Relaxed structures from a DFT study of SiCl2OC(CH3)(CHC(CH3)(O)) adsorbed on Si-terminated PtSi(011) (axes b < a < c)

They can include metastable forms and reference structures, such as a clean host or a free molecule. Learned potentials proposed many of the starting structures, and made any amorphous part.

A slab (C5Cl2H7O2Pt48Si49), relaxed in rev-vdW-DF2 with the first 48 atoms held:
113
Lattice="13.2958 0 0 -5.9615 11.8844 0 0 0 25" pbc="T T F"
Si 6.135 1.099 6
Si 12.101 1.52 6
Si 1.321 4.07 6
Si 7.286 4.491 6
Si -3.494 7.041 6
Si 2.472 7.462 6
Si 4.988 10.012 6
Si -2.342 10.433 6
Pt 3.877 0.831 6.859
Pt 8.06 2.352 6.859
Pt -0.938 3.802 6.859
Pt 3.245 5.323 6.859
Pt 7.544 6.773 6.859
Pt -1.569 8.294 6.859
Pt 2.729 9.744 6.859
Pt 6.912 11.265 6.859
Pt 10.164 0.376 7.21
Pt 1.167 1.826 7.21
Pt 5.35 3.347 7.21
Pt 9.648 4.797 7.21
Pt 0.535 6.318 7.21
Pt 4.834 7.768 7.21
Pt -4.279 9.289 7.21
Pt 0.019 10.739 7.21
Si 7.906 0.108 8.069
Si 10.422 2.658 8.069
Si 3.091 3.079 8.069
Si 5.607 5.629 8.069
Si -1.723 6.051 8.069
Si 0.793 8.601 8.069
Si 6.758 9.022 8.069
Si -4.021 11.572 8.069
Si 4.608 0.151 9.099
Si 7.124 2.701 9.099
Si -0.206 3.122 9.099
Si 2.31 5.672 9.099
Si 8.275 6.093 9.099
Si -2.505 8.643 9.099
Si 3.461 9.065 9.099
Si 5.977 11.615 9.099
Pt 0.567 0.984 9.958
Pt 4.866 2.433 9.958
Pt 9.049 3.955 9.958
Pt 0.051 5.405 9.958
Pt 4.234 6.926 9.958
Pt 8.533 8.376 9.958
Pt -0.58 9.897 9.958
Pt 3.719 11.347 9.958
Pt 6.948 0.476 10.27
Pt 11.178 1.965 10.259
Pt 2.134 3.44 10.286
Pt 6.363 4.934 10.258
Pt -2.676 6.411 10.261
Pt 1.548 7.905 10.257
Pt 5.797 9.371 10.261
Pt -3.273 10.885 10.252
Si 2.868 1.299 11.104
Si 8.94 1.654 11.108
Si -1.972 4.272 11.127
Si 4.137 4.603 11.127
Si 6.522 7.231 11.106
Si -0.678 7.571 11.126
Si 1.697 10.205 11.087
Si 7.755 10.58 11.133
Si -0.446 1.249 12.274
Si 5.575 1.645 12.276
Si 8.08 4.196 12.288
Si 0.729 4.588 12.297
Si 3.262 7.128 12.288
Si 9.227 7.567 12.285
Si -1.546 10.105 12.272
Si 4.421 10.519 12.277
Pt 10.515 0.951 13.02
Pt 5.762 3.952 13.034
Pt 0.934 6.902 13.028
Pt -3.898 9.889 12.961
Pt 1.557 2.384 13.1
Pt 10.038 5.403 13.074
Pt 5.24 8.355 13.077
Pt 0.425 11.314 13.07
Pt 3.66 0.415 13.174
Pt 7.859 1.911 13.213
Pt -1.246 3.39 13.207
Pt 3.028 4.834 13.21
Pt 7.261 6.377 13.207
Pt -1.772 7.825 13.216
Pt 2.45 9.315 13.154
Pt 6.696 10.89 13.416
Si 1.439 0.134 14.048
Si 7.54 8.668 14.117
Si 2.652 11.617 14.075
Si 3.878 2.715 14.187
Si 9.778 3.149 14.188
Si -0.97 5.68 14.185
Si 4.968 6.082 14.158
Si 0.171 9.058 14.158
Si 6.721 11.141 15.757
O -4.765 11.605 15.86
H -2.044 11.756 15.973
C 7.771 8.79 16.103
Cl 2.862 11.325 16.124
H 8.249 6.705 16.433
C -4.167 9.347 16.415
C -3.829 10.645 16.386
H 6.514 7.094 16.578
O 6.77 9.728 16.606
C 7.529 7.457 16.79
H -3.404 8.647 16.766
C -2.556 11.264 16.82
Cl 11.904 0.71 16.965
H -1.884 10.499 17.231
H 3.22 0.15 17.585
H 7.641 7.574 17.88

A slab (C5Cl2H7O2Pt48Si49), relaxed in rev-vdW-DF2 with the first 48 atoms held:
113
Lattice="13.2958 0 0 -5.9615 11.8844 0 0 0 25" pbc="T T F"
Si 6.135 1.099 6
Si 12.101 1.52 6
Si 1.321 4.07 6
Si 7.286 4.491 6
Si -3.494 7.041 6
Si 2.472 7.462 6
Si 4.988 10.012 6
Si -2.342 10.433 6
Pt 3.877 0.831 6.859
Pt 8.06 2.352 6.859
Pt -0.938 3.802 6.859
Pt 3.245 5.323 6.859
Pt 7.544 6.773 6.859
Pt -1.569 8.294 6.859
Pt 2.729 9.744 6.859
Pt 6.912 11.265 6.859
Pt 10.164 0.376 7.21
Pt 1.167 1.826 7.21
Pt 5.35 3.347 7.21
Pt 9.648 4.797 7.21
Pt 0.535 6.318 7.21
Pt 4.834 7.768 7.21
Pt -4.279 9.289 7.21
Pt 0.019 10.739 7.21
Si 7.906 0.108 8.069
Si 10.422 2.658 8.069
Si 3.091 3.079 8.069
Si 5.607 5.629 8.069
Si -1.723 6.051 8.069
Si 0.793 8.601 8.069
Si 6.758 9.022 8.069
Si -4.021 11.572 8.069
Si 4.608 0.151 9.099
Si 7.124 2.701 9.099
Si -0.206 3.122 9.099
Si 2.31 5.672 9.099
Si 8.275 6.093 9.099
Si -2.505 8.643 9.099
Si 3.461 9.065 9.099
Si 5.977 11.615 9.099
Pt 0.567 0.984 9.958
Pt 4.866 2.433 9.958
Pt 9.049 3.955 9.958
Pt 0.051 5.405 9.958
Pt 4.234 6.926 9.958
Pt 8.533 8.376 9.958
Pt -0.58 9.897 9.958
Pt 3.719 11.347 9.958
Pt 11.188 1.969 10.232
Pt 6.949 0.47 10.277
Pt 2.138 3.441 10.259
Pt 6.353 4.929 10.254
Pt -2.696 6.412 10.267
Pt 1.54 7.9 10.259
Pt 5.798 9.366 10.347
Pt -3.278 10.881 10.262
Si 2.843 1.299 11.126
Si 8.934 1.66 11.057
Si -1.96 4.277 11.095
Si 4.12 4.611 11.109
Si 6.545 7.221 11.096
Si -0.699 7.583 11.084
Si 1.712 10.207 11.117
Si 7.799 10.542 11.152
Si -0.407 1.223 12.284
Si 5.514 1.627 12.283
Si 8.04 4.202 12.282
Si 0.718 4.633 12.284
Si 3.233 7.196 12.28
Si 9.187 7.576 12.297
Si -1.594 10.154 12.293
Si 4.393 10.566 12.259
Pt 10.538 0.999 12.932
Pt 1.552 2.448 13.043
Pt 5.731 3.934 13.012
Pt -3.905 9.889 13.049
Pt 7.834 1.906 13.148
Pt 10.009 5.36 13.081
Pt 0.893 6.94 13.054
Pt 0.38 11.331 13.089
Pt 3.573 0.436 13.216
Pt -1.221 3.403 13.165
Pt 3.016 4.889 13.195
Pt 7.219 6.38 13.197
Pt -1.795 7.827 13.168
Pt 6.694 10.839 13.234
Pt 2.405 9.378 13.347
Pt 5.156 8.474 13.356
Si 9.804 3.078 14.097
Si -0.99 5.675 14.133
Si 4.977 6.039 14.111
Si 0.121 9.099 14.118
Si 2.719 11.737 14.143
Si 1.304 0.179 14.181
Si 3.804 2.731 14.193
Si 7.517 8.66 14.244
Si 3.718 8.977 15.268
O 9.716 2.842 15.755
C 3.34 11.63 16.011
H -0.886 3.137 16.105
Cl -0.323 9.125 16.153
C 10.632 1.965 16.341
O 3.798 10.271 16.281
C 10.468 0.63 16.373
Cl 3.566 7.429 16.645
H 1.29 11.259 16.683
H 11.279 0.072 16.849
H 7.789 1.077 16.798
C 8.102 0.029 16.921
C 11.822 2.661 16.912
H -0.824 1.966 17.457
H 11.501 3.467 17.591
H 2.435 11.751 17.969

A slab (C5Cl2H7O2Pt48Si49), relaxed in rev-vdW-DF2 with the first 48 atoms held:
113
Lattice="13.2958 0 0 -5.9615 11.8844 0 0 0 25" pbc="T T F"
Si 6.135 1.099 6
Si 12.101 1.52 6
Si 1.321 4.07 6
Si 7.286 4.491 6
Si -3.494 7.041 6
Si 2.472 7.462 6
Si 4.988 10.012 6
Si -2.342 10.433 6
Pt 3.877 0.831 6.859
Pt 8.06 2.352 6.859
Pt -0.938 3.802 6.859
Pt 3.245 5.323 6.859
Pt 7.544 6.773 6.859
Pt -1.569 8.294 6.859
Pt 2.729 9.744 6.859
Pt 6.912 11.265 6.859
Pt 10.164 0.376 7.21
Pt 1.167 1.826 7.21
Pt 5.35 3.347 7.21
Pt 9.648 4.797 7.21
Pt 0.535 6.318 7.21
Pt 4.834 7.768 7.21
Pt -4.279 9.289 7.21
Pt 0.019 10.739 7.21
Si 7.906 0.108 8.069
Si 10.422 2.658 8.069
Si 3.091 3.079 8.069
Si 5.607 5.629 8.069
Si -1.723 6.051 8.069
Si 0.793 8.601 8.069
Si 6.758 9.022 8.069
Si -4.021 11.572 8.069
Si 4.608 0.151 9.099
Si 7.124 2.701 9.099
Si -0.206 3.122 9.099
Si 2.31 5.672 9.099
Si 8.275 6.093 9.099
Si -2.505 8.643 9.099
Si 3.461 9.065 9.099
Si 5.977 11.615 9.099
Pt 0.567 0.984 9.958
Pt 4.866 2.433 9.958
Pt 9.049 3.955 9.958
Pt 0.051 5.405 9.958
Pt 4.234 6.926 9.958
Pt 8.533 8.376 9.958
Pt -0.58 9.897 9.958
Pt 3.719 11.347 9.958
Pt 6.373 4.932 10.241
Pt 6.951 0.469 10.26
Pt 11.175 1.967 10.267
Pt 2.126 3.438 10.264
Pt -2.675 6.409 10.261
Pt 1.545 7.91 10.261
Pt 5.791 9.389 10.276
Pt -3.266 10.876 10.274
Si 2.84 1.296 11.117
Si 8.944 1.632 11.124
Si -1.972 4.267 11.12
Si 4.121 4.625 11.065
Si 6.524 7.24 11.064
Si -0.688 7.581 11.12
Si 1.696 10.211 11.128
Si 7.792 10.563 11.109
Si -0.422 1.214 12.291
Si 5.537 1.627 12.303
Si 8.056 4.177 12.276
Si 0.699 4.599 12.273
Si 3.226 7.157 12.298
Si 9.22 7.579 12.285
Si -1.578 10.134 12.292
Si 4.397 10.533 12.293
Pt 10.547 0.964 13.04
Pt 5.711 3.954 12.971
Pt 10.025 5.392 13.048
Pt 0.903 6.912 13.04
Pt 1.534 2.411 13.095
Pt 2.998 4.859 13.142
Pt 7.252 6.375 13.135
Pt 5.212 8.315 13.073
Pt -3.915 9.876 13.077
Pt 0.404 11.334 13.051
Pt 3.569 0.424 13.211
Pt 7.843 1.893 13.208
Pt -1.236 3.389 13.2
Pt -1.788 7.841 13.21
Pt 2.442 9.331 13.21
Pt 6.692 10.812 13.199
Si 3.82 2.749 14.094
Si 4.961 6.041 14.106
Si 7.489 8.673 14.114
Si 1.283 0.172 14.166
Si 9.782 3.129 14.168
Si -1.008 5.68 14.172
Si 0.16 9.076 14.167
Si 2.682 11.624 14.174
O 7.588 8.556 15.793
H 7.077 6.126 15.909
C 4.929 5.954 16.099
C 6.207 6.708 16.242
H 5.133 9.759 16.174
Si 4.456 3.131 16.31
H 3.416 7.5 16.279
H 2.801 5.843 16.411
C 6.413 8.043 16.358
O 5.165 4.599 16.511
C 3.64 6.502 16.681
Cl 5.877 1.792 16.962
C 5.563 9.109 16.957
Cl 2.796 2.96 17.536
H 4.76 8.707 17.58
H 6.207 9.749 17.581
H 3.701 6.554 17.78

A slab (C5Cl2H7O2Pt48Si49), relaxed in rev-vdW-DF2 with the first 48 atoms held:
113
Lattice="13.2958 0 0 -5.9615 11.8844 0 0 0 25" pbc="T T F"
Si 6.135 1.099 6
Si 12.101 1.52 6
Si 1.321 4.07 6
Si 7.286 4.491 6
Si -3.494 7.041 6
Si 2.472 7.462 6
Si 4.988 10.012 6
Si -2.342 10.433 6
Pt 3.877 0.831 6.859
Pt 8.06 2.352 6.859
Pt -0.938 3.802 6.859
Pt 3.245 5.323 6.859
Pt 7.544 6.773 6.859
Pt -1.569 8.294 6.859
Pt 2.729 9.744 6.859
Pt 6.912 11.265 6.859
Pt 10.164 0.376 7.21
Pt 1.167 1.826 7.21
Pt 5.35 3.347 7.21
Pt 9.648 4.797 7.21
Pt 0.535 6.318 7.21
Pt 4.834 7.768 7.21
Pt -4.279 9.289 7.21
Pt 0.019 10.739 7.21
Si 7.906 0.108 8.069
Si 10.422 2.658 8.069
Si 3.091 3.079 8.069
Si 5.607 5.629 8.069
Si -1.723 6.051 8.069
Si 0.793 8.601 8.069
Si 6.758 9.022 8.069
Si -4.021 11.572 8.069
Si 4.608 0.151 9.099
Si 7.124 2.701 9.099
Si -0.206 3.122 9.099
Si 2.31 5.672 9.099
Si 8.275 6.093 9.099
Si -2.505 8.643 9.099
Si 3.461 9.065 9.099
Si 5.977 11.615 9.099
Pt 0.567 0.984 9.958
Pt 4.866 2.433 9.958
Pt 9.049 3.955 9.958
Pt 0.051 5.405 9.958
Pt 4.234 6.926 9.958
Pt 8.533 8.376 9.958
Pt -0.58 9.897 9.958
Pt 3.719 11.347 9.958
Pt 6.936 0.488 10.249
Pt 11.172 1.962 10.286
Pt 2.136 3.442 10.263
Pt 6.363 4.937 10.265
Pt -2.681 6.411 10.277
Pt 1.555 7.901 10.254
Pt 5.808 9.38 10.259
Pt -3.27 10.879 10.261
Si 1.709 10.223 11.046
Si 2.84 1.299 11.12
Si 8.934 1.648 11.125
Si -1.977 4.266 11.121
Si 4.133 4.603 11.121
Si 6.516 7.237 11.122
Si -0.69 7.592 11.073
Si 7.795 10.549 11.121
Si -0.444 1.212 12.291
Si 5.539 1.648 12.279
Si 8.076 4.187 12.303
Si 0.72 4.593 12.299
Si 3.234 7.129 12.273
Si 9.203 7.57 12.288
Si -1.589 10.144 12.286
Si 4.388 10.54 12.287
Pt 5.738 3.945 13.043
Pt 0.872 6.904 13.018
Pt 5.214 8.349 13.031
Pt -3.903 9.884 13.049
Pt 0.41 11.339 13.007
Pt 10.522 0.94 13.093
Pt 1.539 2.416 13.053
Pt 10.046 5.385 13.126
Pt 2.426 9.302 13.091
Pt 3.583 0.429 13.199
Pt 7.846 1.904 13.229
Pt -1.25 3.389 13.215
Pt 3.024 4.857 13.207
Pt 7.263 6.356 13.203
Pt -1.783 7.854 13.163
Pt 6.688 10.803 13.205
Si 0.18 9.112 14.075
Si 2.626 11.591 14.114
Si 1.298 0.155 14.165
Si 3.824 2.713 14.175
Si 9.768 3.124 14.17
Si -0.993 5.694 14.15
Si 4.976 6.103 14.159
Si 7.478 8.646 14.171
O -0.652 5.62 15.8
H 2.007 5.736 15.917
H -1.541 7.915 16.039
C 0.097 9.292 16.044
H -1.836 10.253 16.194
H -0.469 11.388 16.181
C 0.123 6.701 16.257
C -0.465 7.922 16.254
Si 2.551 10.684 16.294
O 1.454 9.454 16.477
C -0.805 10.406 16.548
C 1.489 6.317 16.697
Cl 4.335 9.806 16.827
H 2.085 7.199 16.957
H 1.408 5.665 17.584
H -0.805 10.417 17.649
Cl 8.107 0.305 17.655

A slab (C5Cl2H7O2Pt48Si49), relaxed in rev-vdW-DF2 with the first 48 atoms held:
113
Lattice="13.2958 0 0 -5.9615 11.8844 0 0 0 25" pbc="T T F"
Si 6.135 1.099 6
Si 12.101 1.52 6
Si 1.321 4.07 6
Si 7.286 4.491 6
Si -3.494 7.041 6
Si 2.472 7.462 6
Si 4.988 10.012 6
Si -2.342 10.433 6
Pt 3.877 0.831 6.859
Pt 8.06 2.352 6.859
Pt -0.938 3.802 6.859
Pt 3.245 5.323 6.859
Pt 7.544 6.773 6.859
Pt -1.569 8.294 6.859
Pt 2.729 9.744 6.859
Pt 6.912 11.265 6.859
Pt 10.164 0.376 7.21
Pt 1.167 1.826 7.21
Pt 5.35 3.347 7.21
Pt 9.648 4.797 7.21
Pt 0.535 6.318 7.21
Pt 4.834 7.768 7.21
Pt -4.279 9.289 7.21
Pt 0.019 10.739 7.21
Si 7.906 0.108 8.069
Si 10.422 2.658 8.069
Si 3.091 3.079 8.069
Si 5.607 5.629 8.069
Si -1.723 6.051 8.069
Si 0.793 8.601 8.069
Si 6.758 9.022 8.069
Si -4.021 11.572 8.069
Si 4.608 0.151 9.099
Si 7.124 2.701 9.099
Si -0.206 3.122 9.099
Si 2.31 5.672 9.099
Si 8.275 6.093 9.099
Si -2.505 8.643 9.099
Si 3.461 9.065 9.099
Si 5.977 11.615 9.099
Pt 0.567 0.984 9.958
Pt 4.866 2.433 9.958
Pt 9.049 3.955 9.958
Pt 0.051 5.405 9.958
Pt 4.234 6.926 9.958
Pt 8.533 8.376 9.958
Pt -0.58 9.897 9.958
Pt 3.719 11.347 9.958
Pt -2.691 6.415 10.238
Pt 6.946 0.466 10.279
Pt 11.173 1.959 10.268
Pt 2.136 3.441 10.261
Pt 6.359 4.939 10.26
Pt 1.562 7.904 10.27
Pt 5.801 9.385 10.265
Pt -3.275 10.885 10.259
Si -0.694 7.599 11.036
Si 2.846 1.298 11.122
Si 8.938 1.632 11.126
Si -1.953 4.266 11.071
Si 4.129 4.606 11.124
Si 6.5 7.243 11.126
Si 1.707 10.215 11.13
Si 7.787 10.555 11.117
Si -0.445 1.212 12.277
Si 5.537 1.633 12.299
Si 8.03 4.189 12.307
Si 0.722 4.597 12.288
Si 3.217 7.173 12.287
Si 9.157 7.588 12.27
Si -1.592 10.154 12.289
Si 4.362 10.575 12.296
Pt 1.54 2.418 13.043
Pt 10.033 5.391 12.976
Pt 0.871 6.902 13.021
Pt 5.186 8.382 13.047
Pt -3.922 9.899 13.026
Pt 10.526 0.983 13.11
Pt 5.714 3.949 13.052
Pt -1.813 7.848 13.088
Pt 0.376 11.312 13.112
Pt 3.573 0.429 13.214
Pt 7.838 1.896 13.229
Pt -1.224 3.395 13.16
Pt 3.014 4.878 13.204
Pt 7.226 6.372 13.207
Pt 2.418 9.351 13.236
Pt 6.67 10.821 13.199
Si 9.808 3.174 14.114
Si -1.051 5.709 14.084
Si 0.159 8.993 14.116
Si 1.283 0.159 14.169
Si 3.809 2.721 14.167
Si 4.947 6.124 14.171
Si 7.466 8.67 14.171
Si 2.676 11.629 14.171
O -0.13 8.828 15.755
H -2.35 10.301 15.938
C -1.094 5.834 16.037
Si 9.976 3.981 16.304
H 0.956 6.493 16.297
C -1.359 8.431 16.272
H 0.737 4.719 16.363
C -1.772 7.144 16.364
O -1.893 4.747 16.56
C 0.296 5.687 16.646
Cl 8.377 5.218 16.784
H -2.779 7.023 16.769
C -2.166 9.587 16.76
H -3.131 9.264 17.171
H -1.604 10.131 17.537
Cl 9.989 2.429 17.658
H 0.219 5.739 17.743
